Relaxed structures from a DFT study of O at the (11-23)[1-100] symmetric tilt grain boundary in hcp Ru

They can include metastable forms and reference structures, such as a clean host or a free molecule. Learned potentials proposed many of the starting structures, and made any amorphous part.

A slab (ORu156, net moment 1.1 μB), relaxed in r2SCAN with the first 21 atoms held:
157
Lattice="7.0255 -5.8839 0 7.0255 5.8839 0 0 0 37.92" pbc="T T F"
Ru 7.97 -4.627 17.519
Ru 5.629 1.257 17.519
Ru 10.313 1.257 17.519
Ru 7.13 -2.144 17.993
Ru 4.789 3.74 17.993
Ru 9.473 3.74 17.993
Ru 3.472 0.247 18.628
Ru 8.156 0.247 18.628
Ru 12.84 0.247 18.628
Ru 4.683 -3.158 19.201
Ru 9.366 -3.158 19.201
Ru 7.024 2.726 19.201
Ru 1.205 0.25 19.782
Ru 5.889 0.25 19.782
Ru 10.573 0.25 19.782
Ru 6.915 -2.14 20.409
Ru 4.573 3.744 20.409
Ru 9.257 3.744 20.409
Ru 6.074 -4.626 20.891
Ru 3.732 1.258 20.891
Ru 8.415 1.258 20.891
Ru 7.197 -2.757 6.49
Ru 4.855 3.127 6.49
Ru 9.539 3.127 6.49
Ru 3.278 -0.302 6.942
Ru 7.962 -0.302 6.942
Ru 12.645 -0.302 6.942
Ru 4.871 -3.677 7.36
Ru 9.555 -3.677 7.36
Ru 7.213 2.206 7.36
Ru 5.604 -1.213 7.78
Ru 10.288 -1.213 7.78
Ru 7.946 4.671 7.78
Ru 7.22 -4.616 8.256
Ru 4.878 1.268 8.256
Ru 9.562 1.268 8.256
Ru 3.307 -2.156 8.79
Ru 7.991 -2.156 8.79
Ru 5.649 3.727 8.79
Ru 2.5 0.327 9.254
Ru 7.184 0.327 9.254
Ru 11.867 0.327 9.254
Ru 5.635 -3.075 9.742
Ru 10.319 -3.074 9.742
Ru 7.977 2.809 9.742
Ru 4.867 -0.603 10.242
Ru 9.55 -0.603 10.242
Ru 7.209 5.281 10.242
Ru 7.973 -4.014 10.745
Ru 5.631 1.87 10.745
Ru 10.315 1.87 10.745
Ru 2.511 -1.544 11.229
Ru 7.195 -1.544 11.229
Ru 11.878 -1.544 11.229
Ru 3.299 0.928 11.701
Ru 7.982 0.928 11.701
Ru 12.666 0.928 11.701
Ru 4.856 -2.475 12.198
Ru 9.539 -2.475 12.198
Ru 7.197 3.408 12.198
Ru 0.956 0.013 12.697
Ru 5.64 0.013 12.697
Ru 10.324 0.012 12.697
Ru 7.192 -3.4 13.188
Ru 4.851 2.484 13.188
Ru 9.534 2.484 13.187
Ru 3.294 -0.925 13.671
Ru 7.978 -0.925 13.671
Ru 12.661 -0.925 13.671
Ru 2.52 1.545 14.162
Ru 7.204 1.545 14.162
Ru 11.887 1.546 14.162
Ru 5.639 -1.873 14.659
Ru 10.322 -1.873 14.659
Ru 7.981 4.011 14.659
Ru 7.189 -5.273 15.127
Ru 4.847 0.611 15.127
Ru 9.531 0.611 15.127
Ru 7.988 -2.779 15.607
Ru 5.646 3.105 15.607
Ru 10.33 3.105 15.606
Ru 2.513 -0.327 16.122
Ru 7.197 -0.327 16.122
Ru 11.88 -0.327 16.122
Ru 5.647 -3.753 16.641
Ru 3.306 2.131 16.641
Ru 7.989 2.131 16.641
Ru 4.848 -1.285 17.17
Ru 9.532 -1.286 17.17
Ru 7.19 4.598 17.17
Ru 4.515 -1.284 21.235
Ru 9.198 -1.283 21.236
Ru 6.856 4.6 21.236
Ru 8.397 -3.751 21.764
Ru 6.055 2.133 21.765
Ru 10.739 2.134 21.763
Ru 2.166 -0.324 22.285
Ru 6.85 -0.324 22.286
Ru 11.533 -0.325 22.285
Ru 6.062 -2.776 22.797
Ru 3.719 3.105 22.798
Ru 8.403 3.106 22.798
Ru 6.858 -5.273 23.285
Ru 4.517 0.61 23.285
Ru 9.2 0.61 23.284
Ru 3.725 -1.865 23.744
Ru 8.41 -1.868 23.75
Ru 6.068 4.014 23.749
Ru 6.846 1.549 24.24
Ru 2.161 1.554 24.237
Ru 11.531 1.552 24.233
Ru 1.386 -0.919 24.732
Ru 6.072 -0.917 24.735
Ru 10.753 -0.917 24.732
Ru 6.857 -3.391 25.22
Ru 4.513 2.49 25.218
Ru 9.196 2.489 25.216
Ru 3.727 0.002 25.717
Ru 8.409 0.006 25.72
Ru 13.091 0.009 25.718
Ru 4.516 -2.476 26.21
Ru 9.196 -2.481 26.218
Ru 6.85 3.407 26.213
Ru 1.382 0.929 26.691
Ru 6.07 0.933 26.7
Ru 10.748 0.951 26.67
Ru 2.165 -1.533 27.165
Ru 6.847 -1.534 27.185
Ru 11.525 -1.529 27.175
Ru 6.08 -4.007 27.681
Ru 3.739 1.879 27.671
Ru 8.418 1.876 27.665
Ru 4.51 -0.595 28.172
Ru 9.18 -0.592 28.188
Ru 6.85 5.289 28.172
Ru 3.719 -3.069 28.652
Ru 8.405 -3.068 28.675
Ru 6.053 2.814 28.658
Ru 2.171 0.324 29.133
Ru 11.535 0.336 29.12
Ru 6.879 0.309 29.156
Ru 10.782 -2.152 29.624
Ru 8.433 3.742 29.648
Ru 6.108 -2.137 29.677
Ru 6.814 -4.619 30.142
Ru 4.485 1.27 30.134
Ru 9.172 1.312 30.087
Ru 3.733 -1.187 30.562
Ru 8.406 -1.236 30.601
Ru 6.056 4.693 30.574
Ru 9.2 -3.763 30.976
Ru 4.497 -3.715 30.978
Ru 6.818 2.199 30.976
Ru 1.365 -0.327 31.423
Ru 6.008 -0.264 31.449
Ru 10.851 -0.281 31.479
O 9.387 -1.111 32.287

A slab (ORu156, net moment 1.5 μB), relaxed in r2SCAN with the first 21 atoms held:
157
Lattice="7.0255 -5.8839 0 7.0255 5.8839 0 0 0 37.92" pbc="T T F"
Ru 7.97 -4.627 17.519
Ru 5.629 1.257 17.519
Ru 10.313 1.257 17.519
Ru 7.13 -2.144 17.993
Ru 4.789 3.74 17.993
Ru 9.473 3.74 17.993
Ru 3.472 0.247 18.628
Ru 8.156 0.247 18.628
Ru 12.84 0.247 18.628
Ru 4.683 -3.158 19.201
Ru 9.366 -3.158 19.201
Ru 7.024 2.726 19.201
Ru 1.205 0.25 19.782
Ru 5.889 0.25 19.782
Ru 10.573 0.25 19.782
Ru 6.915 -2.14 20.409
Ru 4.573 3.744 20.409
Ru 9.257 3.744 20.409
Ru 6.074 -4.626 20.891
Ru 3.732 1.258 20.891
Ru 8.415 1.258 20.891
Ru 7.197 -2.757 6.491
Ru 4.855 3.127 6.491
Ru 9.539 3.127 6.491
Ru 3.278 -0.302 6.942
Ru 7.962 -0.302 6.942
Ru 12.645 -0.302 6.942
Ru 4.871 -3.678 7.36
Ru 9.555 -3.678 7.36
Ru 7.213 2.206 7.36
Ru 5.604 -1.213 7.78
Ru 10.288 -1.213 7.78
Ru 7.946 4.671 7.78
Ru 7.22 -4.616 8.256
Ru 4.878 1.268 8.256
Ru 9.562 1.268 8.256
Ru 3.307 -2.156 8.79
Ru 7.991 -2.156 8.79
Ru 5.649 3.727 8.79
Ru 2.5 0.327 9.254
Ru 7.184 0.327 9.254
Ru 11.867 0.327 9.254
Ru 5.635 -3.075 9.742
Ru 10.319 -3.075 9.742
Ru 7.977 2.809 9.742
Ru 4.867 -0.603 10.242
Ru 9.55 -0.603 10.242
Ru 7.209 5.281 10.242
Ru 7.973 -4.014 10.745
Ru 5.631 1.87 10.745
Ru 10.315 1.87 10.745
Ru 2.511 -1.544 11.229
Ru 7.195 -1.544 11.229
Ru 11.878 -1.544 11.229
Ru 3.299 0.928 11.701
Ru 7.982 0.928 11.701
Ru 12.666 0.928 11.701
Ru 4.856 -2.476 12.198
Ru 9.539 -2.476 12.199
Ru 7.198 3.408 12.198
Ru 0.956 0.012 12.697
Ru 5.64 0.012 12.697
Ru 10.324 0.012 12.697
Ru 7.192 -3.4 13.188
Ru 4.851 2.484 13.188
Ru 9.534 2.484 13.188
Ru 3.294 -0.926 13.671
Ru 7.978 -0.926 13.671
Ru 12.661 -0.926 13.671
Ru 2.52 1.545 14.162
Ru 7.204 1.545 14.162
Ru 11.888 1.545 14.162
Ru 5.639 -1.873 14.659
Ru 10.322 -1.873 14.659
Ru 7.981 4.011 14.659
Ru 7.189 -5.273 15.127
Ru 4.847 0.611 15.127
Ru 9.531 0.611 15.127
Ru 7.988 -2.779 15.607
Ru 5.646 3.104 15.607
Ru 10.33 3.105 15.607
Ru 2.513 -0.327 16.122
Ru 7.197 -0.327 16.122
Ru 11.88 -0.327 16.122
Ru 5.647 -3.752 16.642
Ru 3.305 2.131 16.642
Ru 7.989 2.131 16.641
Ru 4.848 -1.286 17.17
Ru 9.532 -1.286 17.17
Ru 7.19 4.598 17.171
Ru 4.514 -1.284 21.235
Ru 9.197 -1.283 21.234
Ru 6.856 4.6 21.237
Ru 8.397 -3.751 21.764
Ru 6.054 2.134 21.763
Ru 10.738 2.133 21.765
Ru 2.165 -0.326 22.286
Ru 6.849 -0.325 22.284
Ru 11.533 -0.324 22.285
Ru 6.06 -2.779 22.798
Ru 3.719 3.105 22.799
Ru 8.402 3.104 22.798
Ru 6.856 -5.274 23.285
Ru 4.515 0.612 23.282
Ru 9.198 0.61 23.283
Ru 3.725 -1.869 23.747
Ru 8.408 -1.87 23.746
Ru 6.066 4.017 23.749
Ru 2.16 1.55 24.238
Ru 11.528 1.55 24.241
Ru 6.843 1.552 24.239
Ru 1.384 -0.917 24.731
Ru 6.07 -0.915 24.727
Ru 10.752 -0.918 24.734
Ru 6.852 -3.393 25.218
Ru 4.509 2.493 25.22
Ru 9.198 2.489 25.215
Ru 3.722 0.005 25.717
Ru 8.41 0.008 25.721
Ru 13.091 0.005 25.725
Ru 4.511 -2.472 26.21
Ru 9.195 -2.475 26.211
Ru 6.853 3.406 26.214
Ru 1.382 0.932 26.682
Ru 6.063 0.931 26.683
Ru 10.752 0.933 26.695
Ru 2.158 -1.539 27.175
Ru 6.842 -1.537 27.172
Ru 11.527 -1.531 27.186
Ru 6.079 -3.999 27.682
Ru 3.735 1.879 27.669
Ru 8.417 1.866 27.655
Ru 4.503 -0.591 28.167
Ru 9.198 -0.603 28.179
Ru 6.849 5.299 28.189
Ru 3.716 -3.079 28.66
Ru 8.391 -3.09 28.655
Ru 6.055 2.809 28.662
Ru 2.19 0.307 29.096
Ru 6.859 0.318 29.116
Ru 11.559 0.347 29.145
Ru 6.097 -2.13 29.641
Ru 10.783 -2.142 29.686
Ru 8.421 3.736 29.665
Ru 4.473 1.276 30.137
Ru 9.156 1.278 30.128
Ru 6.825 -4.606 30.246
Ru 8.422 -1.177 30.538
Ru 6.071 4.651 30.548
Ru 3.725 -1.195 30.572
Ru 4.453 -3.673 30.979
Ru 9.164 -3.709 30.961
Ru 6.82 2.163 30.973
Ru 1.469 -0.322 31.43
Ru 6.057 -0.29 31.422
Ru 10.727 -0.266 31.438
O 7.732 -4.497 32.12

A slab (ORu156, net moment 1.2 μB), relaxed in r2SCAN with the first 21 atoms held:
157
Lattice="7.0255 -5.8839 0 7.0255 5.8839 0 0 0 37.92" pbc="T T F"
Ru 7.97 -4.627 17.519
Ru 5.629 1.257 17.519
Ru 10.313 1.257 17.519
Ru 7.13 -2.144 17.993
Ru 4.789 3.74 17.993
Ru 9.473 3.74 17.993
Ru 3.472 0.247 18.628
Ru 8.156 0.247 18.628
Ru 12.84 0.247 18.628
Ru 4.683 -3.158 19.201
Ru 9.366 -3.158 19.201
Ru 7.024 2.726 19.201
Ru 1.205 0.25 19.782
Ru 5.889 0.25 19.782
Ru 10.573 0.25 19.782
Ru 6.915 -2.14 20.409
Ru 4.573 3.744 20.409
Ru 9.257 3.744 20.409
Ru 6.074 -4.626 20.891
Ru 3.732 1.258 20.891
Ru 8.415 1.258 20.891
Ru 7.197 -2.756 6.49
Ru 4.855 3.127 6.49
Ru 9.539 3.127 6.49
Ru 3.278 -0.302 6.942
Ru 7.962 -0.302 6.942
Ru 12.645 -0.302 6.942
Ru 4.871 -3.677 7.36
Ru 9.555 -3.677 7.36
Ru 7.213 2.206 7.36
Ru 5.604 -1.213 7.78
Ru 10.288 -1.213 7.78
Ru 7.946 4.671 7.78
Ru 7.22 -4.615 8.256
Ru 4.878 1.268 8.256
Ru 9.562 1.268 8.256
Ru 3.307 -2.156 8.79
Ru 7.991 -2.156 8.79
Ru 5.649 3.727 8.79
Ru 2.5 0.327 9.254
Ru 7.184 0.327 9.254
Ru 11.867 0.327 9.254
Ru 5.635 -3.074 9.742
Ru 10.319 -3.074 9.742
Ru 7.977 2.809 9.742
Ru 4.867 -0.603 10.241
Ru 9.55 -0.603 10.241
Ru 7.209 5.281 10.242
Ru 7.973 -4.013 10.745
Ru 5.631 1.87 10.745
Ru 10.315 1.87 10.745
Ru 2.511 -1.544 11.229
Ru 7.195 -1.544 11.229
Ru 11.878 -1.544 11.229
Ru 3.299 0.928 11.701
Ru 7.982 0.929 11.701
Ru 12.666 0.928 11.701
Ru 4.856 -2.475 12.198
Ru 9.539 -2.475 12.198
Ru 7.197 3.408 12.198
Ru 0.956 0.013 12.697
Ru 5.64 0.013 12.697
Ru 10.324 0.013 12.697
Ru 7.192 -3.4 13.188
Ru 4.851 2.484 13.188
Ru 9.534 2.484 13.188
Ru 3.294 -0.925 13.671
Ru 7.978 -0.925 13.671
Ru 12.661 -0.925 13.671
Ru 2.52 1.545 14.162
Ru 7.204 1.545 14.162
Ru 11.887 1.545 14.162
Ru 5.639 -1.873 14.659
Ru 10.322 -1.873 14.659
Ru 7.981 4.011 14.659
Ru 7.189 -5.273 15.127
Ru 4.847 0.611 15.127
Ru 9.531 0.611 15.127
Ru 7.988 -2.779 15.607
Ru 5.646 3.105 15.607
Ru 10.33 3.105 15.607
Ru 2.513 -0.327 16.122
Ru 7.196 -0.327 16.122
Ru 11.88 -0.327 16.122
Ru 5.647 -3.752 16.641
Ru 3.305 2.131 16.642
Ru 7.989 2.131 16.641
Ru 4.848 -1.285 17.17
Ru 9.532 -1.286 17.17
Ru 7.19 4.598 17.17
Ru 4.513 -1.283 21.236
Ru 9.197 -1.284 21.236
Ru 6.856 4.6 21.236
Ru 8.396 -3.752 21.766
Ru 6.054 2.134 21.764
Ru 10.738 2.133 21.764
Ru 2.165 -0.321 22.283
Ru 6.849 -0.324 22.284
Ru 11.533 -0.326 22.286
Ru 6.06 -2.779 22.799
Ru 3.718 3.106 22.798
Ru 8.402 3.108 22.796
Ru 6.856 -5.273 23.283
Ru 4.515 0.611 23.282
Ru 9.198 0.61 23.283
Ru 3.723 -1.867 23.745
Ru 8.409 -1.868 23.749
Ru 6.066 4.015 23.747
Ru 6.844 1.549 24.239
Ru 2.159 1.551 24.241
Ru 11.527 1.552 24.238
Ru 1.382 -0.918 24.735
Ru 6.069 -0.918 24.731
Ru 10.75 -0.919 24.735
Ru 6.853 -3.394 25.218
Ru 4.51 2.491 25.22
Ru 9.193 2.494 25.216
Ru 3.723 0.009 25.715
Ru 8.407 0.012 25.711
Ru 13.091 0.003 25.716
Ru 4.513 -2.479 26.211
Ru 9.189 -2.478 26.223
Ru 6.849 3.406 26.219
Ru 1.38 0.934 26.694
Ru 6.06 0.934 26.684
Ru 10.747 0.937 26.686
Ru 2.156 -1.537 27.175
Ru 6.85 -1.53 27.17
Ru 11.526 -1.533 27.181
Ru 6.087 -4.012 27.673
Ru 3.733 1.883 27.675
Ru 8.417 1.866 27.674
Ru 4.496 -0.581 28.165
Ru 9.193 -0.589 28.166
Ru 6.851 5.283 28.169
Ru 3.719 -3.058 28.658
Ru 8.404 -3.047 28.695
Ru 6.051 2.793 28.672
Ru 2.177 0.31 29.138
Ru 6.86 0.307 29.126
Ru 11.542 0.322 29.119
Ru 6.054 -2.15 29.607
Ru 10.758 -2.118 29.669
Ru 8.435 3.729 29.654
Ru 6.817 -4.608 30.133
Ru 4.459 1.288 30.131
Ru 9.178 1.269 30.113
Ru 3.771 -1.181 30.576
Ru 6.082 4.687 30.561
Ru 8.423 -1.22 30.719
Ru 4.487 -3.708 30.963
Ru 9.184 -3.742 30.986
Ru 6.829 2.18 30.962
Ru 1.383 -0.303 31.429
Ru 6.131 -0.34 31.44
Ru 10.819 -0.26 31.441
O 7.511 -1.006 32.468

A slab (ORu156, net moment 0.8 μB), relaxed in r2SCAN with the first 21 atoms held:
157
Lattice="7.0255 -5.8839 0 7.0255 5.8839 0 0 0 37.92" pbc="T T F"
Ru 7.97 -4.627 17.519
Ru 5.629 1.257 17.519
Ru 10.313 1.257 17.519
Ru 7.13 -2.144 17.993
Ru 4.789 3.74 17.993
Ru 9.473 3.74 17.993
Ru 3.472 0.247 18.628
Ru 8.156 0.247 18.628
Ru 12.84 0.247 18.628
Ru 4.683 -3.158 19.201
Ru 9.366 -3.158 19.201
Ru 7.024 2.726 19.201
Ru 1.205 0.25 19.782
Ru 5.889 0.25 19.782
Ru 10.573 0.25 19.782
Ru 6.915 -2.14 20.409
Ru 4.573 3.744 20.409
Ru 9.257 3.744 20.409
Ru 6.074 -4.626 20.891
Ru 3.732 1.258 20.891
Ru 8.415 1.258 20.891
Ru 7.198 -2.756 6.491
Ru 4.855 3.127 6.491
Ru 9.539 3.127 6.49
Ru 3.278 -0.302 6.942
Ru 7.962 -0.302 6.942
Ru 12.645 -0.302 6.942
Ru 4.871 -3.678 7.36
Ru 9.554 -3.677 7.36
Ru 7.213 2.206 7.36
Ru 5.604 -1.213 7.78
Ru 10.288 -1.213 7.78
Ru 7.946 4.671 7.78
Ru 7.22 -4.616 8.256
Ru 4.878 1.268 8.256
Ru 9.562 1.269 8.256
Ru 3.307 -2.156 8.79
Ru 7.991 -2.156 8.791
Ru 5.649 3.727 8.79
Ru 2.5 0.327 9.254
Ru 7.184 0.327 9.254
Ru 11.867 0.327 9.254
Ru 5.635 -3.075 9.742
Ru 10.319 -3.075 9.742
Ru 7.977 2.809 9.742
Ru 4.867 -0.603 10.242
Ru 9.55 -0.603 10.242
Ru 7.209 5.281 10.242
Ru 7.973 -4.013 10.745
Ru 5.631 1.87 10.745
Ru 10.315 1.87 10.745
Ru 2.511 -1.544 11.229
Ru 7.195 -1.544 11.229
Ru 11.878 -1.544 11.229
Ru 3.299 0.928 11.701
Ru 7.982 0.928 11.701
Ru 12.666 0.928 11.701
Ru 4.856 -2.475 12.198
Ru 9.539 -2.475 12.198
Ru 7.198 3.408 12.198
Ru 0.956 0.013 12.697
Ru 5.64 0.013 12.697
Ru 10.324 0.013 12.697
Ru 7.192 -3.4 13.188
Ru 4.851 2.484 13.188
Ru 9.534 2.484 13.188
Ru 3.294 -0.925 13.671
Ru 7.978 -0.925 13.671
Ru 12.661 -0.925 13.671
Ru 2.52 1.545 14.162
Ru 7.204 1.545 14.162
Ru 11.888 1.545 14.162
Ru 5.639 -1.873 14.659
Ru 10.322 -1.873 14.659
Ru 7.981 4.011 14.659
Ru 7.189 -5.273 15.127
Ru 4.847 0.611 15.127
Ru 9.531 0.611 15.127
Ru 7.988 -2.779 15.607
Ru 5.646 3.105 15.607
Ru 10.33 3.105 15.607
Ru 2.513 -0.327 16.122
Ru 7.197 -0.326 16.122
Ru 11.88 -0.327 16.122
Ru 5.647 -3.752 16.641
Ru 3.306 2.131 16.641
Ru 7.989 2.132 16.641
Ru 4.848 -1.286 17.17
Ru 9.532 -1.286 17.17
Ru 7.19 4.598 17.171
Ru 4.514 -1.284 21.236
Ru 9.197 -1.283 21.235
Ru 6.856 4.6 21.237
Ru 8.396 -3.751 21.764
Ru 6.054 2.133 21.763
Ru 10.739 2.134 21.763
Ru 2.165 -0.325 22.286
Ru 6.849 -0.325 22.285
Ru 11.533 -0.324 22.285
Ru 6.061 -2.779 22.797
Ru 3.718 3.106 22.797
Ru 8.404 3.104 22.799
Ru 6.858 -5.276 23.284
Ru 4.514 0.61 23.284
Ru 9.198 0.611 23.284
Ru 3.725 -1.869 23.749
Ru 8.407 -1.87 23.748
Ru 6.066 4.015 23.748
Ru 2.16 1.551 24.237
Ru 6.845 1.551 24.238
Ru 11.528 1.55 24.239
Ru 1.386 -0.918 24.735
Ru 6.067 -0.917 24.729
Ru 10.753 -0.918 24.73
Ru 6.853 -3.392 25.218
Ru 4.512 2.49 25.214
Ru 9.197 2.493 25.219
Ru 3.722 0.007 25.717
Ru 8.408 0.007 25.721
Ru 13.094 0.005 25.72
Ru 4.507 -2.477 26.215
Ru 9.192 -2.474 26.212
Ru 6.855 3.404 26.213
Ru 1.377 0.933 26.691
Ru 6.066 0.932 26.682
Ru 10.75 0.931 26.692
Ru 2.155 -1.533 27.193
Ru 6.844 -1.538 27.177
Ru 11.526 -1.539 27.175
Ru 6.076 -4.007 27.665
Ru 3.739 1.886 27.665
Ru 8.42 1.871 27.671
Ru 4.506 -0.595 28.177
Ru 9.187 -0.597 28.169
Ru 6.855 5.29 28.176
Ru 3.713 -3.072 28.668
Ru 8.404 -3.083 28.668
Ru 6.058 2.811 28.66
Ru 2.171 0.341 29.128
Ru 6.858 0.324 29.119
Ru 11.549 0.32 29.13
Ru 6.076 -2.129 29.663
Ru 10.776 -2.141 29.65
Ru 8.434 3.754 29.698
Ru 6.823 -4.614 30.126
Ru 4.477 1.266 30.122
Ru 9.155 1.26 30.141
Ru 3.76 -1.202 30.535
Ru 6.086 4.676 30.543
Ru 8.415 -1.205 30.556
Ru 4.484 -3.715 30.978
Ru 9.183 -3.683 30.974
Ru 6.835 2.156 30.97
Ru 6.084 -0.275 31.432
Ru 10.742 -0.285 31.427
Ru 1.305 -0.31 31.529
O 1.651 -0.394 33.176

A slab (ORu156, net moment 1.2 μB), relaxed in r2SCAN with the first 21 atoms held:
157
Lattice="7.0255 -5.8839 0 7.0255 5.8839 0 0 0 37.92" pbc="T T F"
Ru 7.97 -4.627 17.519
Ru 5.629 1.257 17.519
Ru 10.313 1.257 17.519
Ru 7.13 -2.144 17.993
Ru 4.789 3.74 17.993
Ru 9.473 3.74 17.993
Ru 3.472 0.247 18.628
Ru 8.156 0.247 18.628
Ru 12.84 0.247 18.628
Ru 4.683 -3.158 19.201
Ru 9.366 -3.158 19.201
Ru 7.024 2.726 19.201
Ru 1.205 0.25 19.782
Ru 5.889 0.25 19.782
Ru 10.573 0.25 19.782
Ru 6.915 -2.14 20.409
Ru 4.573 3.744 20.409
Ru 9.257 3.744 20.409
Ru 6.074 -4.626 20.891
Ru 3.732 1.258 20.891
Ru 8.415 1.258 20.891
Ru 7.197 -2.757 6.49
Ru 4.855 3.127 6.49
Ru 9.539 3.127 6.49
Ru 3.278 -0.302 6.942
Ru 7.962 -0.302 6.942
Ru 12.645 -0.302 6.942
Ru 4.871 -3.678 7.36
Ru 9.555 -3.678 7.36
Ru 7.213 2.206 7.36
Ru 5.604 -1.213 7.78
Ru 10.288 -1.213 7.78
Ru 7.946 4.671 7.78
Ru 7.22 -4.616 8.256
Ru 4.878 1.268 8.256
Ru 9.562 1.268 8.256
Ru 3.307 -2.156 8.79
Ru 7.991 -2.156 8.79
Ru 5.649 3.727 8.79
Ru 2.5 0.327 9.254
Ru 7.184 0.327 9.254
Ru 11.867 0.327 9.254
Ru 5.635 -3.075 9.742
Ru 10.319 -3.075 9.742
Ru 7.977 2.809 9.742
Ru 4.867 -0.603 10.242
Ru 9.55 -0.603 10.242
Ru 7.209 5.281 10.241
Ru 7.973 -4.014 10.745
Ru 5.631 1.87 10.745
Ru 10.315 1.87 10.745
Ru 2.511 -1.544 11.229
Ru 7.195 -1.544 11.229
Ru 11.878 -1.544 11.229
Ru 3.299 0.928 11.701
Ru 7.982 0.928 11.701
Ru 12.666 0.928 11.701
Ru 4.856 -2.475 12.198
Ru 9.539 -2.476 12.198
Ru 7.198 3.408 12.198
Ru 0.956 0.013 12.697
Ru 5.64 0.012 12.697
Ru 10.324 0.012 12.697
Ru 7.192 -3.4 13.188
Ru 4.851 2.484 13.188
Ru 9.534 2.484 13.188
Ru 3.294 -0.925 13.671
Ru 7.978 -0.925 13.671
Ru 12.661 -0.926 13.671
Ru 2.52 1.545 14.162
Ru 7.204 1.545 14.162
Ru 11.887 1.545 14.162
Ru 5.639 -1.873 14.659
Ru 10.322 -1.873 14.659
Ru 7.981 4.011 14.659
Ru 7.189 -5.273 15.127
Ru 4.847 0.611 15.127
Ru 9.531 0.611 15.127
Ru 7.988 -2.779 15.607
Ru 5.646 3.104 15.607
Ru 10.33 3.105 15.607
Ru 2.513 -0.327 16.122
Ru 7.196 -0.327 16.122
Ru 11.88 -0.327 16.122
Ru 5.647 -3.753 16.641
Ru 3.305 2.131 16.641
Ru 7.989 2.131 16.642
Ru 4.848 -1.286 17.17
Ru 9.532 -1.286 17.171
Ru 7.19 4.598 17.17
Ru 4.514 -1.284 21.237
Ru 9.197 -1.284 21.235
Ru 6.855 4.6 21.234
Ru 8.396 -3.753 21.764
Ru 6.055 2.133 21.764
Ru 10.738 2.132 21.765
Ru 2.167 -0.326 22.287
Ru 6.849 -0.326 22.286
Ru 11.531 -0.324 22.286
Ru 6.06 -2.78 22.799
Ru 3.719 3.104 22.796
Ru 8.402 3.107 22.796
Ru 6.857 -5.272 23.284
Ru 4.516 0.609 23.283
Ru 9.198 0.612 23.283
Ru 3.726 -1.867 23.748
Ru 6.065 4.017 23.744
Ru 8.408 -1.869 23.75
Ru 2.16 1.55 24.237
Ru 6.844 1.551 24.238
Ru 11.527 1.552 24.24
Ru 1.384 -0.917 24.732
Ru 6.07 -0.918 24.735
Ru 10.749 -0.919 24.732
Ru 6.853 -3.393 25.222
Ru 4.509 2.494 25.216
Ru 9.195 2.49 25.216
Ru 3.725 0.006 25.716
Ru 8.405 0.003 25.716
Ru 13.092 0.008 25.719
Ru 4.513 -2.476 26.218
Ru 9.191 -2.478 26.216
Ru 6.854 3.408 26.205
Ru 1.383 0.931 26.687
Ru 6.062 0.928 26.684
Ru 10.748 0.94 26.69
Ru 2.164 -1.539 27.174
Ru 6.847 -1.54 27.191
Ru 11.529 -1.527 27.169
Ru 6.076 -4.002 27.686
Ru 3.731 1.881 27.661
Ru 8.42 1.874 27.668
Ru 4.496 -0.592 28.191
Ru 9.19 -0.608 28.175
Ru 6.844 5.293 28.173
Ru 6.071 2.816 28.644
Ru 3.705 -3.069 28.66
Ru 8.395 -3.083 28.681
Ru 2.181 0.325 29.098
Ru 6.873 0.325 29.121
Ru 11.538 0.327 29.123
Ru 10.75 -2.142 29.648
Ru 8.433 3.747 29.636
Ru 6.07 -2.118 29.672
Ru 4.551 1.32 30.082
Ru 9.162 1.265 30.127
Ru 6.789 -4.615 30.161
Ru 8.424 -1.246 30.561
Ru 6.032 4.668 30.57
Ru 3.74 -1.098 30.692
Ru 4.463 -3.683 30.965
Ru 6.847 2.201 30.966
Ru 9.265 -3.782 31.052
Ru 1.301 -0.316 31.37
Ru 10.772 -0.267 31.431
Ru 6.187 -0.244 31.446
O 3.003 0.34 32.056
